Relaxed surfaces of Ca2Pt3Sn5 (Cmc21)

Miller indices refer to the conventional cell with roughly a = 4.5 Å, b = 26.4 Å, c = 7.4 Å. A slab's termination, or an adsorbate's site, needn't be the most stable one. Unless it was free, the lattice is the bulk crystal's, which may come from another functional.

A (010) slab (8 Ca, 12 Pt and 20 Sn atoms), relaxed in r2SCAN with the first 16 atoms held:
40
Lattice="7.3953 0 0 0 8.9526 0 0 0 28.3278" pbc="T T F"
Ca 0.037 2.238 11.489
Ca 0.037 6.714 11.489
Ca 3.734 2.238 12.722
Ca 3.734 6.714 12.722
Sn 6.23 0 13.366
Sn 6.23 4.476 13.366
Pt 1.633 0 13.459
Pt 1.633 4.476 13.459
Sn 0.946 2.238 14.692
Sn 0.946 6.714 14.692
Pt 5.627 2.238 14.947
Pt 5.627 6.714 14.947
Sn 3.794 0 15.257
Sn 3.794 4.476 15.257
Ca 7.214 0 16.701
Ca 7.214 4.476 16.701
Ca 3.061 0.001 7.765
Sn 0.286 4.475 8.894
Sn 0.116 0.001 8.952
Pt 1.847 2.195 9.366
Sn 4.602 2.329 9.359
Sn 4.598 6.624 9.357
Pt 1.845 6.757 9.364
Pt 5.324 -0.001 10.665
Pt 5.368 4.477 10.723
Sn 2.564 4.477 10.815
Sn 2.551 -0.001 10.895
Sn 1.903 2.238 17.618
Sn 5.074 2.238 17.566
Sn 5.022 6.714 17.599
Sn 1.966 6.715 17.668
Pt 3.48 0.028 17.997
Pt 3.481 4.448 17.997
Pt 7.167 2.238 19.261
Pt 7.179 6.714 19.268
Sn 5.621 4.547 19.929
Sn 5.62 8.88 19.928
Sn 1.317 4.533 19.956
Sn 1.315 8.896 19.958
Ca 3.502 2.237 20.47

A (010) slab (4 Ca, 6 Pt and 10 Sn atoms), relaxed in r2SCAN with the first 7 atoms held:
20
Lattice="4.4763 0 0 0 7.3953 0 0 0 26.8836" pbc="T T F"
Ca 2.238 3.734 11.278
Sn 0 6.23 11.922
Pt 0 1.633 12.015
Sn 2.238 0.946 13.248
Pt 2.238 5.627 13.503
Sn 0 3.794 13.813
Ca 0 7.214 15.257
Sn 0 0.223 7.539
Sn 2.238 4.5 7.908
Pt 2.238 1.75 7.961
Pt 0 5.368 9.245
Sn 0 2.597 9.392
Ca 2.238 0.005 10.064
Sn 2.238 5.065 16.125
Sn 2.238 1.921 16.181
Pt 0 3.487 16.574
Pt 2.238 7.178 17.87
Sn 0 5.663 18.54
Sn 0 1.3 18.568
Ca 2.238 3.503 19.042

A (041) slab (12 Ca, 18 Pt and 30 Sn atoms), relaxed in r2SCAN with the first 28 atoms held:
60
Lattice="4.4763 0 0 -2.2381 19.8962 0 0 0 30.4863" pbc="T T F"
Pt 0 3.712 11.887
Sn 2.238 2.377 12.344
Pt 0 8.271 12.348
Sn 0 17.915 12.293
Sn 0 11.08 12.456
Ca 2.238 5.767 12.745
Ca 0 0.195 13.083
Ca 0 14.589 13.67
Pt 2.238 12.236 13.913
Ca 2.238 9.341 14.301
Sn 2.238 16.791 14.364
Sn 0 4.116 14.669
Sn 0 7.191 14.893
Pt 0 18.203 15.147
Sn 2.238 1.116 15.2
Sn 0 11.627 15.491
Pt 2.238 5.686 15.664
Sn 2.238 14.083 15.918
Pt 0 2.044 16.522
Sn 2.238 19.071 16.536
Pt 0 9.21 16.833
Sn 2.238 3.516 17.239
Sn 2.238 7.874 17.29
Pt 0 13.769 17.294
Sn 0 16.578 17.403
Ca 2.238 11.264 17.691
Ca 0 5.692 18.03
Ca 2.238 0.19 18.617
Sn 0 6.27 7.575
Ca 0 9.328 8.83
Pt 2.238 6.807 9.01
Sn 2.238 11.594 9.268
Ca 2.238 3.897 9.359
Sn 2.238 18.542 9.844
Sn 0 1.673 9.931
Sn 0 15.445 10.125
Pt 0 12.673 10.332
Sn 0 6.146 10.565
Pt 2.238 0.204 10.732
Sn 2.238 8.698 10.979
Sn 2.238 13.62 11.568
Pt 2.238 16.397 11.662
Pt 2.238 17.811 18.928
Ca 2.238 14.852 19.242
Sn 0 2.428 19.468
Sn 0 9.67 19.584
Sn 0 12.688 19.8
Pt 2.238 3.922 19.943
Sn 2.238 6.6 20.081
Sn 0 17.054 20.362
Pt 2.238 11.208 20.609
Sn 2.238 19.594 21.084
Pt 0 7.567 21.225
Sn 0 4.785 21.502
Pt 0 14.692 21.639
Sn 2.238 8.813 22.148
Pt 0 18.862 22.209
Sn 2.238 13.423 22.362
Ca 0 11.07 22.673
Ca 2.238 16.703 22.694

A (021) slab (8 Ca, 12 Pt and 20 Sn atoms), relaxed in r2SCAN with the first 14 atoms held:
40
Lattice="4.4763 0 0 -2.2381 15.2246 0 0 0 27.8209" pbc="T T F"
Pt 2.238 11.882 11.597
Pt 0 3.421 12.068
Sn 2.238 9.318 12.381
Ca 2.238 5.725 12.603
Sn 2.238 2.332 13.363
Ca 0 11.119 13.836
Sn 2.238 13.423 13.845
Pt 0 14.835 13.847
Sn 0 7.583 13.974
Sn 0 4.516 14.565
Pt 2.238 8.663 15.174
Ca 0 1.275 15.326
Pt 2.238 3.772 15.764
Sn 2.238 11.303 16.137
Sn -0.001 4.14 7.585
Sn 0 1.191 8.332
Pt 2.237 5.047 8.913
Ca 2.238 13.187 8.924
Pt 2.238 0.098 9.386
Sn 2.237 7.739 9.512
Sn 0 10.674 10.159
Sn 2.238 2.765 10.266
Sn -0.001 5.539 10.339
Pt 0 8.129 11.283
Sn 0 13.509 11.376
Ca 0 0.53 11.613
Sn 0 14.256 16.618
Sn 2.239 6.44 16.796
Sn 0 9.063 16.751
Pt 0 11.716 17.639
Sn 2.238 1.887 17.741
Ca 0 4.249 17.992
Pt 0 0.194 18.081
Pt 0 7.081 18.549
Sn 2.238 12.711 18.892
Ca 2.238 9.226 19.017
Pt 2.237 3.363 19.947
Sn 2.239 6.065 19.892
Ca 0 14.752 19.99
Sn -0.001 1.953 20.353

A (100) slab (20 Ca, 30 Pt and 50 Sn atoms), relaxed in r2SCAN:
100
Lattice="7.3953 0 0 0 26.6156 0 0 0 23.9726" pbc="T T F"
Sn 0.88 2.57 7.274
Sn 1.919 5.571 7.34
Sn 5.042 5.608 7.294
Sn 2.611 12.007 7.266
Sn 6.309 14.609 7.266
Sn 1.345 21.007 7.294
Sn 5.616 21.044 7.34
Sn 4.578 24.045 7.274
Ca 3.28 8.692 7.416
Ca 6.978 17.923 7.416
Ca 3.868 0.81 7.566
Sn 0.025 10.087 7.56
Pt 5.42 12.058 7.637
Pt 1.723 14.558 7.637
Sn 3.723 16.528 7.56
Ca 0.17 25.806 7.566
Pt 7.258 7.337 7.751
Pt 3.561 19.278 7.751
Pt 5.689 3.067 7.943
Pt 1.991 23.549 7.943
Pt 1.693 1.38 9.638
Pt 5.391 25.235 9.638
Ca 7.253 4.665 9.747
Sn 5.526 7.755 9.705
Pt 1.933 10.517 9.731
Sn 4.654 10.681 9.699
Ca 0.071 12.754 9.681
Ca 3.768 13.861 9.681
Sn 0.956 15.934 9.699
Pt 5.631 16.098 9.731
Sn 1.828 18.861 9.705
Ca 3.555 21.95 9.747
Sn 6.338 1.225 9.761
Sn 3.723 3.279 9.798
Pt 3.41 5.979 9.774
Sn 1.367 7.888 9.839
Sn 5.065 18.728 9.839
Pt 7.108 20.637 9.774
Sn 0.026 23.336 9.798
Sn 2.641 25.39 9.761
Ca 3.77 0.681 11.986
Sn 0.953 2.526 11.986
Pt 5.623 2.872 11.986
Sn 5.027 5.504 11.986
Sn 1.884 5.572 11.986
Pt 7.105 7.43 11.986
Ca 3.569 8.769 11.986
Sn 0.093 10.181 11.986
Pt 5.308 11.906 11.986
Sn 2.522 12.086 11.986
Sn 6.219 14.53 11.986
Pt 1.611 14.71 11.986
Sn 3.791 16.434 11.986
Ca 7.266 17.847 11.986
Pt 3.407 19.186 11.986
Sn 5.581 21.044 11.986
Sn 1.329 21.112 11.986
Pt 1.925 23.744 11.986
Sn 4.65 24.09 11.986
Ca 0.073 25.934 11.986
Sn 1.367 7.888 14.133
Sn 5.065 18.728 14.133
Sn 6.338 1.225 14.212
Sn 3.723 3.279 14.175
Ca 7.253 4.665 14.226
Pt 3.41 5.979 14.198
Pt 1.933 10.517 14.242
Pt 5.631 16.098 14.242
Pt 7.108 20.637 14.198
Ca 3.555 21.95 14.226
Sn 0.026 23.336 14.175
Sn 2.641 25.39 14.212
Pt 1.693 1.38 14.334
Sn 5.526 7.755 14.268
Sn 4.654 10.681 14.274
Ca 0.071 12.754 14.292
Ca 3.768 13.861 14.292
Sn 0.956 15.934 14.274
Sn 1.828 18.861 14.268
Pt 5.391 25.235 14.334
Pt 5.689 3.067 16.03
Pt 1.991 23.549 16.03
Pt 7.258 7.337 16.222
Pt 3.561 19.278 16.222
Pt 5.42 12.058 16.335
Pt 1.723 14.558 16.335
Ca 3.868 0.81 16.407
Sn 0.025 10.087 16.412
Sn 3.723 16.528 16.412
Ca 0.17 25.806 16.407
Sn 1.919 5.571 16.633
Ca 3.28 8.692 16.557
Ca 6.978 17.923 16.557
Sn 5.616 21.044 16.633
Sn 0.88 2.57 16.698
Sn 5.042 5.608 16.678
Sn 2.611 12.007 16.707
Sn 6.309 14.609 16.707
Sn 1.345 21.007 16.678
Sn 4.578 24.045 16.698
